Relaxed structures: amorphous Si89Al11 oxynitride with 9% N

A learned potential made each cell by melting and quenching, and DFT then relaxed it at 0 K.

A cell of the glass, with its volume free (Al4N6O59Si31), relaxed in r2SCAN+rVV10:
100
Lattice="11.3216 0 0 0 11.3216 0 0 0 11.3216" pbc="T T T"
Si 9.034 4.073 0.058
O 7.815 9.891 0.121
O 10.435 1.158 0.229
Si 1.015 9.765 0.246
Al 9.605 10.97 0.17
Si 2.701 1.148 0.329
O 1.541 2.283 0.27
O 3.293 6.773 0.269
O 4.826 4.003 0.449
O 10.523 3.715 0.607
O 1.935 11.058 0.56
Al 7.233 8.327 0.858
O 5.545 8.132 1.134
O 7.96 4.468 1.211
O 3.789 1.639 1.445
Si 4.163 7.449 1.489
Si 4.471 3.099 1.718
O 0.717 9.218 1.782
O 9.562 10.696 1.921
O 3.244 8.619 2.148
O 5.949 2.928 2.427
O 8.21 8.41 2.357
Si 7.367 3.729 2.533
O 3.346 3.87 2.626
O 4.333 6.308 2.628
Si 1.932 9.157 2.849
O 8.552 2.659 2.895
Si 9.151 9.556 2.903
Si 3.625 5.173 3.537
O 2.363 10.636 3.479
O 7.197 4.855 3.693
O 1.449 8.283 4.113
Si 9.374 2.464 4.26
O 2.353 5.816 4.341
N 9.655 9.72 4.463
N 10.662 1.37 4.569
O 4.698 4.648 4.617
O 10.296 3.767 4.764
Si 6.213 5.066 4.97
Si 2.355 11.145 4.971
Si 2.182 7.239 5.121
O 8.289 2.134 5.401
O 6.109 6.621 5.423
O 3.675 7.846 5.431
Al 10.643 11.082 5.357
O 3.692 0.406 5.535
Si 11.298 2.687 5.508
O 1.581 2.904 5.484
O 1.058 10.915 5.791
Si 9.312 9.023 5.979
O 6.069 1.498 6.198
O 6.725 4.132 6.176
Si 4.868 7.187 6.328
O 10.159 7.685 6.272
O 7.793 8.706 6.343
Si 7.214 2.621 6.46
O 1.344 7.258 6.49
Si 4.545 1.322 6.633
O 3.927 2.804 6.606
Si 2.398 3.226 6.889
O 9.89 10.332 6.871
O 10.866 2.513 7.076
O 4.293 5.992 7.2
O 2.106 4.749 7.293
O 5.505 8.258 7.349
Si 0.012 7.509 7.379
Si 7.078 8.201 7.703
O 4.514 0.533 8.021
O 1.911 2.174 8.013
O 7.792 2.626 7.972
O 11.006 6.132 8.235
Si 3.192 5.511 8.295
O 7.693 6.816 8.297
Si 0.347 1.947 8.378
O 11.23 8.716 8.43
O 0.151 0.41 8.686
O 7.315 9.282 8.837
Al 10.517 10.312 8.765
O 2.518 6.881 8.947
Si 7.221 3.124 9.413
Si 4.969 0.983 9.524
N 3.66 4.51 9.457
O 11.263 2.914 9.634
O 8.984 11.027 9.647
N 5.673 2.493 9.68
N 6.663 4.739 9.734
Si 10.815 5.815 9.771
Si 7.685 6.096 9.784
Si 7.484 10.407 9.926
O 6.15 11.281 9.989
Si 5.043 4.071 10.146
N 9.288 5.388 10.244
O 3.587 0.888 10.335
O 8.404 2.836 10.511
Si 2.149 7.108 10.498
O 0.708 6.233 10.72
O 1.827 8.672 10.721
O 10.921 9.956 10.801
O 7.512 7.188 10.921
Si 11.286 2.436 11.219

A cell of the glass, with its volume free (Al4N6O59Si31), relaxed in r2SCAN+rVV10:
100
Lattice="11.2047 0 0 0 11.2047 0 0 0 11.2047" pbc="T T T"
O 1.097 8.819 0.132
O 5.77 8.351 0.153
O 7.678 10.107 0.151
Si 4.163 8.339 0.314
Si 2.342 1.622 0.418
O 1.589 0.195 0.518
Si 8.051 4.629 0.521
O 3.917 1.25 0.591
O 10.723 6.821 0.567
Si 5.111 4.748 0.717
O 6.619 5.341 0.775
O 8.297 7.757 0.776
Si 7.11 8.827 0.935
O 6.614 1.019 1.064
O 5.326 3.264 1.228
Si 0.636 7.743 1.223
Si 5.181 1.703 1.488
O 1.896 2.68 1.553
O 1.775 6.728 1.744
O 8.942 4.247 1.825
O 4.169 5.501 1.778
O 3.917 8.101 1.92
Si 3.264 6.684 2.38
O 0.031 8.55 2.488
O 6.791 9.138 2.507
O 10.927 2.674 2.988
Si 1.334 2.957 3.04
Si 9.467 3.455 3.143
N 5.149 1.428 3.166
O 1.44 4.466 3.544
Al 6.939 1.294 3.744
O 2.442 2.114 3.96
N 8.309 2.456 3.976
O 3.105 6.367 3.954
Si 0.53 8.349 4.001
Si 6.736 9.339 4.112
O 1.975 9.08 4.191
Si 3.998 1.78 4.376
O 9.514 4.555 4.365
O 0.559 6.796 4.412
Si 1.723 5.687 4.553
N 7.256 10.913 4.603
O 5.21 8.971 4.71
O 7.646 8.227 4.909
O 10.68 9.059 4.976
O 3.687 0.326 5.253
Si 8.645 3.546 5.362
Al 2.522 10.127 5.38
O 4.765 2.593 5.519
O 9.791 0.013 5.929
O 7.3 4.048 6.024
Si 8.172 11.095 6.06
N 1.935 5.26 6.175
Si 4.771 8.423 6.187
O 3.65 7.319 6.347
Si 10.806 10.018 6.25
O 9.85 3.134 6.399
O 1.157 10.599 6.411
Si 7.624 8.252 6.543
Al 5.717 3.642 6.611
O 3.778 9.713 6.714
O 4.78 5.049 6.831
Si 4.142 0.169 6.913
Si 3.414 5.809 6.935
O 7.778 1.186 6.952
O 6.078 8.02 7.036
O 7.946 9.775 6.988
O 8.712 7.276 7.201
O 5.604 0.151 7.464
O 10.582 9.142 7.582
O 3.045 0.937 7.717
Si 1.104 5.369 7.709
O 0.135 1.388 7.849
Si 10.528 2.758 7.8
O 11.192 6.562 7.771
Al 1.45 0.352 8.039
Si 10.059 7.673 8.045
Si 6.62 1.298 8.107
O 5.934 2.716 8.075
N 0.434 3.962 8.442
N 2.628 5.799 8.458
O 9.291 2.575 8.846
O 1.553 10.401 9.286
O 6.966 0.754 9.586
O 9.634 7.829 9.594
Si 0.914 3.638 10.08
Si 3.05 5.678 10.084
O 1.95 2.355 10.214
Si 9.339 2.523 10.445
O 4.375 4.791 10.473
O 1.702 4.936 10.693
O 8.821 5.58 10.672
O 3.438 7.142 10.69
Si 1.921 10.09 10.798
O 7.954 3.244 10.917
O 10.762 3.187 10.901
Si 9.356 7.059 10.979
O 3.509 9.716 10.995
Si 7.576 0.463 11.051
O 9.1 1.045 11.091

A cell of the glass, with its volume free (Al4N6O61Si32), relaxed in r2SCAN+rVV10:
103
Lattice="11.3169 0 0 0 11.3169 0 0 0 11.3169" pbc="T T T"
Si 4.808 2.681 0.002
O 11.04 6.74 0.273
Si 3.766 10.433 0.472
O 3.438 8.88 0.584
Si 1.549 1.278 0.804
Al 4.513 7.539 0.779
Si 7.092 4.401 0.932
O 2.765 0.265 1.068
Si 10.656 10.407 1.137
O 0.305 9.113 1.231
O 3.942 2.876 1.366
O 5.113 10.547 1.499
O 0.257 0.447 1.564
O 7.842 3.233 1.68
Si 11.186 7.574 1.662
O 3.641 6.479 1.783
N 1.411 2.485 1.978
O 6.403 5.452 1.995
O 5.923 7.972 1.964
O 9.501 10.474 2.197
O 1.032 6.72 2.406
Si 2.873 3.111 2.583
N 9.801 7.708 2.602
Si 5.774 9.554 2.603
Si 0.218 1.619 2.871
Si 2.49 6.215 2.864
Si 6.406 6.693 2.999
O 10.106 2.162 3.063
Al 8.861 3.355 3.072
O 2.598 4.606 3.117
O 9.579 4.942 3.106
Al 8.955 9.276 3.33
O 7.195 9.712 3.29
Si 9.365 6.422 3.61
O 4.493 9.277 3.622
O 7.766 6.817 3.822
O 3.279 2.191 3.873
O 0.917 0.923 4.141
O 5.307 6.825 4.183
N 2.7 7.064 4.387
Si 4.144 7.917 4.445
O 7.898 3.093 4.465
Si 2.302 1.363 4.883
O 9.707 9.231 4.957
O 10.034 6.619 5.118
O 3.031 11.246 5.21
Al 1.748 6.542 5.879
Si 10.147 8.028 5.914
Si 7.852 3.193 6.024
O 4.334 8.744 5.979
O 1.859 2.326 6.091
O 1.15 4.942 6.132
Si 4.107 10.494 6.134
O 5.536 11.223 6.14
O 7.094 4.588 6.42
O 0.457 7.897 6.516
O 7.026 1.973 6.689
O 9.335 3.048 6.714
Si 1.462 3.631 7.015
O 5.409 6.543 7.095
Si 5.834 1.097 7.237
O 9.305 8.041 7.289
N 2.688 7.193 7.363
Si 4.278 7.645 7.41
O 4.486 1.973 7.487
Si 6.319 5.292 7.636
O 3.564 10.559 7.611
O 2.798 3.945 7.888
Si 1.352 7.976 8.017
Si 9.891 2.813 8.215
N 0.3 3.122 8.191
Si 4.112 3.241 8.443
O 5.339 4.269 8.391
O 1.656 0.671 8.512
O 4.697 8.568 8.634
Si 8.789 8.72 8.648
O 9.006 10.314 8.641
O 6.226 0.462 8.652
O 7.41 5.741 8.731
O 1.53 9.431 8.682
O 7.236 8.389 8.833
Si 2.555 10.688 8.836
N 10.22 1.315 9.031
Si 0.573 1.691 9.134
O 0.63 7.09 9.119
O 8.731 3.467 9.183
O 9.945 5.615 9.457
Si 8.484 4.99 9.678
Si 5.913 8.548 9.72
Si 9.369 0.081 9.795
O 9.63 8.158 9.909
O 3.87 2.825 9.997
Si 10.656 6.914 10.061
Si 6.437 0.242 10.228
O 3.435 10.776 10.18
O 6.029 9.992 10.482
O 7.995 0.507 10.552
O 1.1 1.769 10.682
O 5.545 7.361 10.724
O 10.349 10.736 10.908
O 5.512 1.214 11.146
O 8.067 5.195 11.219
O 5.905 3.842 11.297

A cell of the glass, with its volume free (Al4N6O61Si32), relaxed in r2SCAN+rVV10:
103
Lattice="11.3618 0 0 0 11.3618 0 0 0 11.3618" pbc="T T T"
Si 0.264 3.856 0.123
O 4.353 3.447 0.294
O 8.083 2.087 0.42
Si 3.897 8.751 0.434
O 2.467 9.502 0.375
Si 2.032 11.064 0.512
O 3.459 0.577 0.607
O 5.068 9.886 0.575
Al 11.033 6.788 0.732
O 0.403 5.281 0.887
O 11.099 2.747 1.167
Si 10.053 9.331 1.215
Si 4.739 11.263 1.381
O 6.118 0.715 1.526
O 5.354 5.613 1.525
O 8.666 8.481 1.586
Si 7.176 1.926 1.72
Si 4.991 4.052 1.653
O 11.171 8.212 1.673
O 4.082 7.869 1.771
O 9.842 10.754 1.925
O 6.345 3.258 2.027
N 1.296 11.355 2.011
Al 0.634 1.747 2.223
Si 5.159 6.902 2.483
O 6.583 7.59 2.809
O 3.975 3.899 2.912
Si 8.188 7.776 2.966
N 4.051 11.056 2.968
O 8.157 1.642 3.069
Si 2.463 0.347 3.183
O 8.94 6.337 3.223
Al 9.445 0.353 3.252
N 2.148 2.013 3.294
O 10.863 1.425 3.56
O 4.466 6.482 3.88
Si 3.426 2.829 3.973
O 8.269 4.044 4.152
O 8.574 8.601 4.29
Si 9.018 5.409 4.563
Si 4.242 10.509 4.569
Si 8.092 2.526 4.707
O 4.284 8.94 4.755
O 9.129 11.024 4.765
O 2.581 11.036 4.886
Si 11.042 1.845 5.146
O 10.527 5.139 5.09
Si 4.121 7.393 5.161
N 4.051 2.345 5.338
O 9.521 2.223 5.466
O 0.636 3.114 5.463
Si 8.991 9.613 5.488
N 6.868 2.057 5.571
O 5.209 11.267 5.552
O 2.619 7.091 5.701
O 0.381 0.61 5.906
Si 5.393 1.553 5.927
O 8.347 6.113 5.852
Si 11.327 4.365 6.267
O 5.157 7.032 6.339
O 10.39 9.259 6.262
Si 1.77 11.325 6.385
O 7.864 9.559 6.628
O 1.051 5.352 6.894
O 3.695 5.032 6.965
Si 2.442 6.107 6.988
O 1.456 9.861 6.99
O 6.508 4.891 7.197
Si 5.139 5.726 7.327
O 2.579 0.874 7.428
Si 7.807 5.883 7.358
O 10.545 3.713 7.528
O 5.206 1.36 7.624
Si 11.313 9.53 7.565
O 7.234 7.288 7.855
Si 7.468 8.871 8.044
O 8.877 5.356 8.449
O 2.583 6.948 8.375
Si 3.752 1.327 8.475
O 10.95 10.819 8.514
O 11.202 8.276 8.592
O 6.207 9.693 8.56
Si 9.702 4.017 8.888
O 5.048 6.148 8.886
Al 5.894 11.339 8.92
O 8.705 8.86 9.09
O 3.46 2.747 9.209
O 8.598 2.903 9.266
O 4.231 0.163 9.467
Si 3.645 6.561 9.554
O 7.231 0.702 9.706
Si 10.069 8.372 9.796
O 10.72 4.105 10.148
Si 10.9 11.087 10.134
Si 8.414 1.617 10.243
O 3.07 5.246 10.289
O 9.882 0.942 10.352
Si 3.178 3.649 10.538
O 3.944 7.791 10.522
O 1.042 0.147 10.664
O 10.122 7.016 10.659
N 10.388 9.651 10.912
O 1.727 3.244 11.092

A cell of the glass, with its volume free (Al4N6O61Si32), relaxed in r2SCAN+rVV10:
103
Lattice="11.5598 0 0 0 11.5598 0 0 0 11.5598" pbc="T T T"
O 5.237 2.867 0.317
N 2.41 2.13 0.36
Si 10.662 3.437 0.548
Si 3.845 10.647 0.614
O 3.528 4.589 0.838
O 0.368 0.361 0.862
Si 3.768 2.987 0.977
O 3.67 7.304 1.294
O 4.904 9.706 1.425
Si 1.776 0.99 1.501
O 1.428 5.934 1.469
O 10.564 7.169 1.625
Si 3.051 5.867 1.668
O 2.922 11.432 1.692
O 10.866 2.954 2.042
O 8.071 7.947 2.133
Si 4.253 8.458 2.279
Si 0.331 6.616 2.401
O 3.946 2.401 2.464
Si 9.612 8.144 2.496
O 10.093 9.62 2.685
N 1.493 1.704 3.084
O 3.462 5.615 3.207
O 0.929 7.838 3.217
O 5.389 7.799 3.186
O 3.157 9.125 3.233
Si 11.364 2.043 3.344
Al 6.941 8.341 3.342
O 10.535 0.697 3.533
O 11.26 5.553 3.467
O 6.29 1.37 3.774
Si 3.046 2.073 3.795
O 5.69 4.144 3.801
Si 1.787 8.954 4.038
Al 10.801 10.608 3.964
O 0.935 10.279 4.15
O 8.157 3.214 4.331
Si 4.211 4.678 4.289
O 9.641 7.465 4.251
Si 6.572 2.883 4.38
O 10.947 3.026 4.564
O 3.129 3.488 4.601
O 3.84 0.961 4.706
Si 10.523 6.087 4.798
O 7.567 8.95 4.778
Si 5.434 0.974 5.176
Si 9.509 3.381 5.218
Si 9.01 8.686 5.416
O 10.003 9.911 5.395
O 9.572 5 5.478
O 2.135 8.238 5.459
O 4.425 5.613 5.596
O 5.866 2.474 5.82
O 11.544 6.673 5.844
O 5.967 11.329 6.064
O 9.417 2.483 6.531
Si 1.319 7.312 6.477
O 8.859 7.867 6.803
Si 3.693 5.433 7.018
O 2.195 6.067 7.002
O 3.655 3.853 7.305
O 0.756 8.236 7.66
Al 6.702 11.201 7.69
Si 9.084 1.624 7.836
O 7.589 1.126 7.936
O 10.063 0.288 8.011
O 4.453 6.231 8.213
Si 8.485 8.334 8.339
N 8.073 10.001 8.375
O 5.341 10.968 8.71
O 3.82 1.582 8.827
Si 3.648 3.181 8.773
O 10.124 8.832 8.926
Si 9.59 10.567 8.908
O 9.44 2.679 9.057
Si 0.073 8.014 9.1
O 3.304 8.419 9.111
O 2.68 10.904 9.238
N 7.841 7.14 9.256
Si 4.121 0.112 9.414
O 5.062 3.721 9.424
N 2.21 3.666 9.494
O 0.069 6.487 9.557
Si 3.857 6.971 9.553
Si 2.403 9.48 9.933
O 0.838 9.073 10.047
O 0.569 1.391 10.079
Al 1.254 5.236 10.091
Si 6.656 6.482 10.08
O 2.686 6.229 10.328
O 5.248 7.158 10.418
O 10.18 11.002 10.4
O 7.31 2.538 10.545
Si 8.87 2.82 10.539
Si 1.432 2.712 10.618
Si 6.039 3.549 10.67
O 6.719 5.049 10.806
O 4.442 0.074 11.046
Si 11.094 0.617 11.042
N 0.359 3.943 11.181
O 9.967 1.83 11.445
O 9.251 4.062 11.546
O 2.858 9.572 11.473

A cell of the glass, with its volume free (Al4N6O61Si32), relaxed in r2SCAN+rVV10:
103
Lattice="11.3425 0 0 0 11.3425 0 0 0 11.3425" pbc="T T T"
O 11.166 0.624 0.036
O 6.555 10.612 0.039
O 7.68 8.27 0.146
Si 6.634 6.998 0.249
Si 7.91 9.823 0.484
O 2.566 0.155 0.572
O 7.471 5.68 0.645
O 2.701 7.633 0.611
Si 4.167 8.341 0.811
Al 0.768 10.835 0.898
O 0.585 9.138 1.041
N 5.318 7.209 1.303
Si 1.417 7.852 1.584
O 0.469 6.544 1.723
N 3.928 9.565 2.092
O 8.347 9.917 2.059
Si 3.228 11.084 2.072
O 8.381 3.786 2.157
Si 7.958 5.356 2.153
O 8.279 1.118 2.265
O 9.291 6.241 2.372
O 1.597 10.973 2.6
O 6.069 2.658 2.744
O 4.042 0.933 2.758
Si 7.72 2.528 2.858
Si 10.785 6.088 2.89
Al 5.213 6.31 2.988
Si 8.89 11.136 2.964
O 10.544 11.276 3.022
O 2.03 8.069 3.1
O 6.827 5.707 3.219
O 4.116 4.988 3.444
O 11.019 4.596 3.474
Si 3.483 8.672 3.56
Si 4.965 1.916 3.696
Si 0.529 10.811 3.878
O 4.576 7.614 3.974
O 10.999 6.997 4.205
O 8.235 2.442 4.421
O 8.395 10.908 4.488
O 6.004 1.155 4.707
O 0.092 9.496 4.658
O 3.182 9.76 4.729
Si 3.478 4.398 4.776
O 1.365 0.363 4.923
N 3.936 2.68 4.869
Si 0.294 4.201 4.91
O 1.86 4.588 4.894
O 0.273 2.593 4.973
Si 10.64 8.176 5.195
O 9.036 8.473 5.183
Si 7.191 1.958 5.543
Si 8.378 9.851 5.711
Si 0.866 1.495 5.944
O 10.755 4.656 6.215
O 3.989 5.086 6.172
O 6.817 9.662 6.23
O 6.792 3.336 6.307
Si 3.483 10.022 6.31
Si 3.877 1.789 6.376
N 4.299 0.157 6.563
O 7.421 0.903 6.737
O 11.091 7.836 6.692
O 11.029 0.892 6.796
O 4.462 8.822 6.808
O 2.224 1.959 6.852
O 9.269 10.315 6.957
O 1.854 6.336 7.105
O 2.086 9.914 7.145
Al 6.057 11.282 7.207
Si 5.959 8.812 7.424
Si 3.204 5.551 7.528
O 4.758 2.478 7.587
O 6.525 7.335 7.629
Si 6.17 3.298 7.807
Si 10.649 4.368 7.845
Si 0.563 6.994 7.809
Si 10.21 11.299 7.816
O 0.358 3.243 8.254
O 6.064 4.784 8.348
O 9.238 3.761 8.429
O 4.152 6.553 8.378
Al 1.987 2.874 8.538
O 2.897 4.297 8.463
O 10.965 5.847 8.477
Si 5.724 6.313 8.635
Si 1.348 9.649 8.569
N 6.073 10.044 8.606
O 11.253 10.361 8.603
N 9.491 0.938 8.948
O 7.066 2.472 8.894
O 1.107 8.084 8.887
Si 8.669 2.434 9.221
O 2.345 1.69 9.712
O 2.214 10.348 9.743
O 4.536 0.279 10.145
O 6.13 6.745 10.091
Si 5.494 10.289 10.186
Si 2.942 0.35 10.272
Si 9.718 0.718 10.654
O 4.576 9.067 10.753
O 8.934 2.188 10.856
O 9.072 10.612 11.033
